Relaxed structures: I4/mmm Sr2TiO4(001) on R-3m KLaO2(10-14)

2 cells of Sr2TiO4(001) on 1 of KLaO2(10-14), with [010] along [1-210]; the film is strained by −3.3% and −4.6% in the plane and +2.9% along its normal. The learned potential PET-MAD placed the film on the substrate, for up to three pairs of terminations. DFT then relaxed up to 6 Å on each side of the interface, with the rest of the substrate held and the rest of the film rigid, and the same atoms of each slab alone.

The interface (7 K, 7 La, 38 O, 12 Sr and 6 Ti atoms), relaxed in r2SCAN+rVV10:
70
Lattice="3.7033 0 0 0 7.5034 0 0 0 50.4" pbc="T T F"
K 0.004 4.115 7.522
O 1.85 6.309 7.618
La 3.703 0.26 7.683
O 1.851 1.926 7.868
O 0.002 0.546 10.017
La 1.849 2.17 10.223
K 1.853 5.883 10.284
O 3.702 3.742 10.464
O 1.852 2.35 12.698
K 0 0.192 12.893
La 0 3.944 12.893
O 1.852 5.538 13.089
O 0 4.178 15.333
K 1.852 2.02 15.529
La 1.852 5.772 15.529
O 0 7.366 15.724
O 1.852 6.005 17.969
La 0 0.096 18.164
K 0 3.848 18.164
O 1.852 1.69 18.36
O 0.002 0.316 20.593
La 1.852 1.903 20.81
K 1.856 5.652 20.76
O 0.002 3.482 20.962
O 1.854 2.136 23.319
K 0.008 7.446 23.333
La 0.001 3.805 23.395
O 1.854 5.327 23.523
O 0.003 3.701 25.823
O 0.003 7.489 25.947
Sr 1.854 1.871 25.982
Sr 1.854 5.581 26.02
O 0.004 1.852 27.939
O 1.855 3.718 27.877
O 0.004 5.591 27.926
Ti 0.002 7.477 27.862
Ti 0.003 3.719 28.02
O 1.855 7.475 27.981
Sr 1.855 1.786 29.849
Sr 1.854 5.657 29.849
O 0.003 3.723 29.961
O 0.003 7.471 30.018
O 1.855 1.845 32.362
O 1.855 5.596 32.362
Sr 0.003 3.721 32.487
Sr 0.003 7.473 32.487
O 0.003 1.845 34.405
Ti 1.855 1.844 34.404
O 1.855 3.72 34.404
O 0.003 5.597 34.405
Ti 1.855 5.596 34.404
O 1.855 7.472 34.404
Sr 0.003 3.721 36.32
Sr 0.003 7.472 36.32
O 1.855 1.845 36.448
O 1.855 5.597 36.448
O 0 3.722 38.832
O 0 7.473 38.832
Sr 1.854 1.846 38.955
Sr 1.854 5.598 38.955
O 0 1.844 40.878
Ti 0.001 3.723 40.886
O 1.851 3.717 40.871
O 0 5.596 40.878
Ti 0.001 7.474 40.886
O 1.851 7.468 40.871
Sr 1.855 1.848 42.757
Sr 1.855 5.599 42.757
O 3.703 3.72 42.882
O 3.703 7.472 42.882

The strained slab of I4/mmm Sr2TiO4(001) alone (24 O, 12 Sr and 6 Ti atoms), relaxed in r2SCAN+rVV10:
42
Lattice="3.7033 0 0 0 7.5034 0 0 0 30.24" pbc="T T F"
O 0.002 3.717 6.642
O 0.002 7.469 6.642
Sr 1.854 1.843 6.766
Sr 1.854 5.595 6.766
O 0.003 1.841 8.647
Ti 0.002 3.717 8.639
O 0.003 5.593 8.647
Ti 0.002 7.469 8.639
O 1.854 3.716 8.654
O 1.854 7.468 8.654
Sr 1.854 1.841 10.569
Sr 1.854 5.593 10.569
O 0.003 3.718 10.692
O 0.003 7.469 10.692
O 1.856 1.84 13.078
O 1.856 5.592 13.078
Sr 0.004 3.716 13.204
Sr 0.004 7.468 13.204
O 0.004 1.84 15.121
Ti 1.856 1.84 15.12
O 1.856 3.716 15.121
O 0.004 5.592 15.121
Ti 1.856 5.592 15.12
O 1.856 7.468 15.121
Sr 0.004 3.716 17.037
Sr 0.004 7.468 17.037
O 1.856 1.84 17.164
O 1.856 5.592 17.164
O 0.001 3.717 19.549
O 0.001 7.469 19.549
Sr 1.855 1.842 19.672
Sr 1.855 5.593 19.672
O 0.001 1.839 21.595
Ti 0.002 3.718 21.603
O 1.853 3.712 21.587
O 0.001 5.591 21.595
Ti 0.002 7.47 21.603
O 1.853 7.464 21.587
Sr 1.856 1.843 23.474
Sr 1.856 5.595 23.474
O 0.001 3.716 23.598
O 0.001 7.467 23.598
